Relaxed structures: P63/mmc Ta2AlC(0001) on Fm-3m Li3Sb(111)

9 cells of Ta2AlC(0001) on 4 of Li3Sb(111), with [2-1-10] along [10-1]; the film is strained by +0.3% and +0.3% in the plane and +0.2% along its normal. The learned potential PET-MAD placed the film on the substrate, for up to three pairs of terminations. DFT then relaxed up to 6 Å on each side of the interface, with the rest of the substrate held and the rest of the film rigid, and the same atoms of each slab alone.

The interface (18 Al, 18 C, 72 Li, 24 Sb and 36 Ta atoms), relaxed in r2SCAN+rVV10:
168
Lattice="-9.2287 0 0 4.6144 -7.9923 0 0 0 50.4" pbc="T T F"
Li 2.293 -4.01 7.574
Li -0.014 -0.013 7.574
Li -2.163 -6.582 7.998
Li -4.47 -2.586 7.998
Li 2.133 -6.767 8.106
Li -0.175 -2.771 8.106
Sb -4.688 -5.374 8.726
Sb -6.995 -1.378 8.726
Sb 0.051 -5.304 8.985
Sb -2.256 -1.308 8.985
Li -2.347 -4.027 9.61
Li -4.654 -0.03 9.61
Li -4.604 -7.988 10.012
Li -6.911 -3.992 10.012
Li 2.213 -6.719 10.813
Li -0.094 -2.723 10.813
Li -2.199 -6.615 10.864
Li -4.506 -2.619 10.864
Li -4.626 -5.342 11.674
Li -6.934 -1.346 11.674
Li 0.023 -5.318 11.774
Li -2.284 -1.322 11.774
Sb -2.307 -3.996 12.681
Sb 2.307 -3.996 12.681
Sb -4.614 0 12.681
Sb 0 0 12.681
Li -2.307 -6.66 13.623
Li 2.307 -6.66 13.623
Li -4.614 -2.664 13.623
Li 0 -2.664 13.623
Li -4.614 -5.328 14.564
Li 0 -5.328 14.564
Li -6.921 -1.332 14.564
Li -2.307 -1.332 14.564
Li -2.307 -3.996 15.506
Li 2.307 -3.996 15.506
Li -4.614 0 15.506
Li 0 0 15.506
Sb -2.307 -6.66 16.448
Sb 2.307 -6.66 16.448
Sb -4.614 -2.664 16.448
Sb 0 -2.664 16.448
Li -4.614 -5.328 17.39
Li 0 -5.328 17.39
Li -6.921 -1.332 17.39
Li -2.307 -1.332 17.39
Li -2.307 -3.996 18.332
Li 2.307 -3.996 18.332
Li -4.614 0 18.332
Li 0 0 18.332
Li -2.307 -6.66 19.274
Li 2.307 -6.66 19.274
Li -4.614 -2.664 19.274
Li 0 -2.664 19.274
Sb -4.614 -5.328 20.216
Sb 0 -5.328 20.216
Sb -6.921 -1.332 20.216
Sb -2.307 -1.332 20.216
Li -2.307 -3.996 21.158
Li 2.307 -3.996 21.158
Li -4.614 0 21.158
Li 0 0 21.158
Li -2.307 -6.66 22.1
Li 2.307 -6.66 22.1
Li -4.614 -2.664 22.1
Li 0 -2.664 22.1
Li -4.614 -5.328 23.042
Li 0 -5.328 23.042
Li -6.921 -1.332 23.042
Li -2.307 -1.332 23.042
Sb -4.548 -0.029 23.917
Sb -2.308 -3.967 23.959
Sb -0.031 -0.031 23.965
Sb 2.239 -3.966 24.067
Li -0.042 -2.668 24.743
Li -2.272 -6.709 24.845
Li 2.283 -6.555 24.93
Li -4.733 -2.695 24.908
Li -2.205 -1.376 25.682
Li -0.209 -5.067 26.027
Li -7.42 -1.322 26.131
Li -4.679 -7.088 26.502
Li -3.083 -4.372 26.505
Li -4.572 -0.143 26.542
Li -6.447 -4.231 27.162
Sb -2.056 -6.799 27.622
Li -1.564 -1.649 28.309
Sb 2.619 -6.919 28.474
Sb -4.112 -2.723 28.524
Sb 0.709 -3.059 28.612
Li 0.278 -5.625 28.746
Li -6.49 -1.436 28.748
Li -4.313 -5.469 28.784
Li -1.889 -4.308 28.835
Li -8.713 -0.152 28.842
Li -4.411 -0.087 28.941
Ta -2.019 -6.835 30.942
Ta -6.647 -4.161 31.127
Ta -5.111 -6.848 31.157
Ta 1.075 -6.826 31.181
Ta -3.555 -4.158 31.17
Ta -0.459 -4.162 31.17
Ta -8.175 -1.526 31.161
Ta -5.091 -1.517 31.183
Ta -2.037 -1.51 31.217
C -3.539 -5.962 32.331
C -0.48 -5.958 32.339
C -6.626 -0.613 32.338
C 2.61 -5.937 32.381
C -5.098 -3.298 32.382
C -2.01 -3.289 32.397
C 1.088 -3.298 32.398
C -3.549 -0.625 32.408
C -0.478 -0.629 32.392
Ta -3.524 -7.723 33.61
Ta -0.477 -7.726 33.625
Ta -5.072 -5.074 33.63
Ta -2.003 -5.093 33.611
Ta 1.072 -5.075 33.636
Ta -6.613 -2.398 33.636
Ta 2.619 -7.729 33.66
Ta -3.543 -2.415 33.664
Ta -0.458 -2.408 33.654
Al -5.088 -6.841 35.865
Al -2.011 -6.841 35.865
Al 1.065 -6.841 35.865
Al -6.626 -4.177 35.865
Al -3.55 -4.177 35.865
Al -0.473 -4.177 35.865
Al -8.164 -1.513 35.865
Al -5.088 -1.513 35.865
Al -2.011 -1.513 35.865
Ta -3.548 -7.73 38.095
Ta -0.472 -7.73 38.095
Ta 2.604 -7.73 38.095
Ta -5.086 -5.066 38.095
Ta -2.01 -5.066 38.095
Ta 1.066 -5.066 38.095
Ta -6.624 -2.401 38.095
Ta -3.548 -2.401 38.095
Ta -0.472 -2.401 38.095
C -3.547 -5.954 39.358
C -0.471 -5.954 39.358
C 2.605 -5.954 39.358
C -5.085 -3.29 39.358
C -2.009 -3.29 39.358
C 1.067 -3.29 39.358
C -6.623 -0.626 39.358
C -3.547 -0.626 39.358
C -0.471 -0.626 39.358
Ta -5.086 -6.841 40.606
Ta -2.01 -6.841 40.606
Ta 1.067 -6.841 40.606
Ta -6.624 -4.177 40.606
Ta -3.548 -4.177 40.606
Ta -0.471 -4.177 40.606
Ta -8.162 -1.513 40.606
Ta -5.086 -1.513 40.606
Ta -2.01 -1.513 40.606
Al -3.547 -7.728 42.827
Al -0.471 -7.728 42.827
Al 2.605 -7.728 42.827
Al -5.085 -5.064 42.827
Al -2.009 -5.064 42.827
Al 1.067 -5.064 42.827
Al -6.624 -2.4 42.827
Al -3.547 -2.4 42.827
Al -0.471 -2.4 42.827

The strained slab of P63/mmc Ta2AlC(0001) alone (18 Al, 18 C and 36 Ta atoms), relaxed in r2SCAN+rVV10:
72
Lattice="-9.2287 0 0 4.6144 -7.9923 0 0 0 25.6" pbc="T T F"
Ta -5.063 -6.953 6.985
Ta -1.987 -6.953 6.985
Ta 1.09 -6.953 6.985
Ta -6.601 -4.289 6.985
Ta -3.525 -4.289 6.985
Ta -0.448 -4.289 6.985
Ta -8.139 -1.625 6.985
Ta -5.063 -1.625 6.985
Ta -1.987 -1.625 6.985
C -3.509 -6.075 8.188
C -0.432 -6.075 8.188
C 2.644 -6.075 8.188
C -5.047 -3.41 8.188
C -1.97 -3.41 8.188
C 1.106 -3.41 8.188
C -6.585 -0.746 8.188
C -3.509 -0.746 8.188
C -0.432 -0.746 8.188
Ta -3.496 -7.858 9.455
Ta -0.42 -7.858 9.455
Ta 2.656 -7.858 9.455
Ta -5.035 -5.194 9.455
Ta -1.958 -5.194 9.455
Ta 1.118 -5.194 9.455
Ta -6.573 -2.529 9.455
Ta -3.497 -2.529 9.455
Ta -0.42 -2.529 9.455
Al -5.048 -6.962 11.688
Al -1.972 -6.962 11.688
Al 1.105 -6.962 11.688
Al -6.586 -4.298 11.688
Al -3.51 -4.298 11.688
Al -0.434 -4.298 11.688
Al -8.124 -1.634 11.688
Al -5.048 -1.634 11.688
Al -1.972 -1.634 11.688
Ta -3.508 -7.851 13.919
Ta -0.432 -7.851 13.919
Ta 2.644 -7.851 13.919
Ta -5.046 -5.187 13.919
Ta -1.97 -5.187 13.919
Ta 1.106 -5.187 13.919
Ta -6.585 -2.523 13.919
Ta -3.508 -2.523 13.919
Ta -0.432 -2.523 13.919
C -3.508 -6.076 15.181
C -0.431 -6.076 15.181
C 2.645 -6.076 15.181
C -5.046 -3.412 15.181
C -1.969 -3.412 15.181
C 1.107 -3.412 15.181
C -6.584 -0.748 15.181
C -3.508 -0.748 15.181
C -0.431 -0.748 15.181
Ta -5.046 -6.963 16.429
Ta -1.97 -6.963 16.429
Ta 1.106 -6.963 16.429
Ta -6.584 -4.299 16.429
Ta -3.508 -4.299 16.429
Ta -0.432 -4.299 16.429
Ta -8.123 -1.635 16.429
Ta -5.046 -1.635 16.429
Ta -1.97 -1.635 16.429
Al -3.508 -7.85 18.651
Al -0.431 -7.85 18.651
Al 2.645 -7.85 18.651
Al -5.046 -5.186 18.651
Al -1.97 -5.186 18.651
Al 1.107 -5.186 18.651
Al -6.584 -2.521 18.651
Al -3.508 -2.521 18.651
Al -0.431 -2.521 18.651

The interface (18 Al, 18 C, 72 Li, 24 Sb and 36 Ta atoms), relaxed in r2SCAN+rVV10:
168
Lattice="-9.2287 0 0 4.6144 -7.9923 0 0 0 50.4" pbc="T T F"
Li 2.293 -4.01 7.457
Li -0.014 -0.013 7.457
Li -2.163 -6.582 7.882
Li -4.47 -2.586 7.882
Li 2.133 -6.767 7.99
Li -0.175 -2.771 7.99
Sb -4.688 -5.374 8.609
Sb -6.995 -1.378 8.609
Sb 0.051 -5.304 8.869
Sb -2.256 -1.308 8.869
Li -2.347 -4.027 9.494
Li -4.654 -0.03 9.494
Li -4.604 -7.988 9.895
Li -6.911 -3.992 9.895
Li 2.213 -6.719 10.696
Li -2.199 -6.615 10.748
Li -0.094 -2.723 10.696
Li -4.506 -2.619 10.748
Li -4.626 -5.342 11.558
Li -6.934 -1.346 11.558
Li 0.023 -5.318 11.657
Li -2.284 -1.322 11.657
Sb -2.307 -3.996 12.564
Sb 2.307 -3.996 12.564
Sb -4.614 0 12.564
Sb 0 0 12.564
Li -2.307 -6.66 13.506
Li 2.307 -6.66 13.506
Li -4.614 -2.664 13.506
Li 0 -2.664 13.506
Li -4.614 -5.328 14.448
Li 0 -5.328 14.448
Li -6.921 -1.332 14.448
Li -2.307 -1.332 14.448
Li -2.307 -3.996 15.39
Li 2.307 -3.996 15.39
Li -4.614 0 15.39
Li 0 0 15.39
Sb -2.307 -6.66 16.332
Sb 2.307 -6.66 16.332
Sb -4.614 -2.664 16.332
Sb 0 -2.664 16.332
Li -4.614 -5.328 17.274
Li 0 -5.328 17.274
Li -6.921 -1.332 17.274
Li -2.307 -1.332 17.274
Li -2.307 -3.996 18.216
Li 2.307 -3.996 18.216
Li -4.614 0 18.216
Li 0 0 18.216
Li -2.307 -6.66 19.158
Li 2.307 -6.66 19.158
Li -4.614 -2.664 19.158
Li 0 -2.664 19.158
Sb -4.614 -5.328 20.099
Sb 0 -5.328 20.099
Sb -6.921 -1.332 20.099
Sb -2.307 -1.332 20.099
Li -2.307 -3.996 21.041
Li 2.307 -3.996 21.041
Li -4.614 0 21.041
Li 0 0 21.041
Li -2.307 -6.66 21.983
Li 2.307 -6.66 21.983
Li -4.614 -2.664 21.983
Li 0 -2.664 21.983
Li -4.614 -5.328 22.925
Li 0 -5.328 22.925
Li -6.921 -1.332 22.925
Li -2.307 -1.332 22.925
Sb -4.587 -7.971 23.827
Sb -0.034 -7.973 23.829
Sb -2.312 -4.031 23.827
Sb 2.303 -3.994 23.815
Li 2.301 -6.83 24.731
Li -2.315 -6.657 24.717
Li -4.472 -2.575 24.731
Li -0.166 -2.569 24.731
Li -5.314 -4.926 25.903
Li 0.678 -4.921 25.907
Li -6.936 -2.126 25.909
Li -2.319 -1.327 26.49
Li -4.423 -7.877 26.616
Li -0.22 -7.867 26.616
Li -2.313 -4.223 26.615
Sb 2.297 -6.652 27.594
Sb -4.628 -2.663 27.594
Sb -0.014 -2.658 27.575
Sb -2.325 -6.652 28.386
Li 2.286 -3.986 28.374
Li -4.661 -5.304 28.704
Li 0.013 -5.315 28.712
Li -6.929 -1.354 28.713
Li -3.862 -0.437 29.046
Li -2.302 -3.146 29.064
Li -0.736 -0.433 29.064
Al -2.282 -6.681 31.18
Al -5.405 -6.474 31.239
Al 0.809 -6.508 31.247
Al -4.02 -4.077 31.239
Al -0.553 -4.102 31.236
Al -6.904 -4.01 31.24
Al -8.265 -1.474 31.236
Al -5.498 -1.449 31.247
Al -2.316 -1.331 31.178
Ta -2.299 -3.125 33.411
Ta -3.842 -0.451 33.428
Ta -0.755 -0.449 33.411
Ta -3.832 -5.784 33.47
Ta -0.766 -5.788 33.476
Ta 2.314 -5.778 33.476
Ta -5.379 -3.118 33.476
Ta 0.782 -3.12 33.488
Ta -6.91 -0.446 33.476
C -3.839 -7.564 34.695
C -0.748 -7.565 34.706
C 2.326 -7.572 34.678
C -5.362 -4.901 34.714
C -2.294 -4.888 34.695
C 0.78 -4.903 34.718
C -6.904 -2.227 34.718
C -3.82 -2.231 34.678
C -0.766 -2.227 34.675
Ta -5.361 -6.686 35.95
Ta -2.285 -6.678 35.949
Ta -0.754 -4.007 35.95
Ta -2.28 -1.353 35.929
Ta -8.446 -1.347 35.95
Ta 0.799 -6.688 35.95
Ta -6.897 -4.015 35.967
Ta -3.816 -4.009 35.95
Ta -5.349 -1.351 35.95
Al -3.833 -5.785 38.175
Al -0.756 -5.785 38.175
Al 2.32 -5.785 38.175
Al -5.371 -3.121 38.175
Al -2.294 -3.121 38.175
Al 0.782 -3.121 38.175
Al -6.909 -0.457 38.175
Al -3.833 -0.457 38.175
Al -0.756 -0.457 38.175
Ta -5.372 -6.67 40.379
Ta -2.296 -6.67 40.379
Ta 0.781 -6.67 40.379
Ta -6.91 -4.006 40.379
Ta -3.834 -4.006 40.379
Ta -0.757 -4.006 40.379
Ta -8.448 -1.342 40.379
Ta -5.372 -1.342 40.379
Ta -2.296 -1.342 40.379
C -3.834 -7.558 41.635
C -0.757 -7.558 41.635
C 2.319 -7.558 41.635
C -5.372 -4.894 41.635
C -2.296 -4.894 41.635
C 0.781 -4.894 41.635
C -6.91 -2.23 41.635
C -3.834 -2.23 41.635
C -0.757 -2.23 41.635
Ta -3.835 -5.785 42.914
Ta -0.759 -5.785 42.914
Ta 2.317 -5.785 42.914
Ta -5.374 -3.121 42.914
Ta -2.297 -3.121 42.914
Ta 0.779 -3.121 42.914
Ta -6.912 -0.457 42.914
Ta -3.835 -0.457 42.914
Ta -0.759 -0.457 42.914

The strained slab of P63/mmc Ta2AlC(0001) alone (18 Al, 18 C and 36 Ta atoms), relaxed in r2SCAN+rVV10:
72
Lattice="-9.2287 0 0 4.6144 -7.9923 0 0 0 25.6" pbc="T T F"
Al -5.367 -6.678 6.962
Al -2.292 -6.678 6.962
Al 0.784 -6.678 6.962
Al -6.906 -4.014 6.962
Al -3.829 -4.014 6.962
Al -0.754 -4.014 6.962
Al -8.444 -1.35 6.962
Al -5.368 -1.35 6.962
Al -2.292 -1.35 6.962
Ta -3.84 -5.785 9.193
Ta -0.764 -5.785 9.193
Ta 2.312 -5.785 9.193
Ta -5.378 -3.121 9.193
Ta -2.302 -3.121 9.193
Ta 0.774 -3.121 9.193
Ta -6.917 -0.457 9.193
Ta -3.84 -0.457 9.193
Ta -0.764 -0.457 9.193
C -3.835 -7.564 10.435
C -0.759 -7.564 10.435
C 2.317 -7.564 10.435
C -5.374 -4.9 10.435
C -2.297 -4.9 10.435
C 0.779 -4.9 10.435
C -6.912 -2.236 10.435
C -3.835 -2.236 10.435
C -0.759 -2.236 10.435
Ta -5.364 -6.682 11.685
Ta -2.288 -6.682 11.685
Ta 0.788 -6.682 11.685
Ta -6.902 -4.018 11.685
Ta -3.826 -4.018 11.685
Ta -0.75 -4.018 11.685
Ta -8.441 -1.354 11.685
Ta -5.364 -1.354 11.685
Ta -2.288 -1.354 11.685
Al -3.838 -5.789 13.91
Al -0.762 -5.789 13.91
Al 2.314 -5.789 13.91
Al -5.377 -3.125 13.91
Al -2.3 -3.125 13.91
Al 0.776 -3.125 13.91
Al -6.915 -0.461 13.91
Al -3.838 -0.461 13.91
Al -0.762 -0.461 13.91
Ta -2.301 -6.674 16.114
Ta 0.775 -6.674 16.114
Ta 3.851 -6.674 16.114
Ta -3.84 -4.01 16.114
Ta -0.763 -4.01 16.114
Ta 2.313 -4.01 16.114
Ta -5.378 -1.346 16.114
Ta -2.301 -1.346 16.114
Ta 0.775 -1.346 16.114
C -3.84 -7.562 17.37
C -0.763 -7.562 17.37
C 2.313 -7.562 17.37
C -5.378 -4.898 17.37
C -2.301 -4.898 17.37
C 0.775 -4.898 17.37
C -6.916 -2.234 17.37
C -3.84 -2.234 17.37
C -0.763 -2.234 17.37
Ta -3.841 -5.789 18.649
Ta -0.765 -5.789 18.649
Ta 2.311 -5.789 18.649
Ta -5.379 -3.125 18.649
Ta -2.303 -3.125 18.649
Ta 0.773 -3.125 18.649
Ta -6.918 -0.461 18.649
Ta -3.841 -0.461 18.649
Ta -0.765 -0.461 18.649
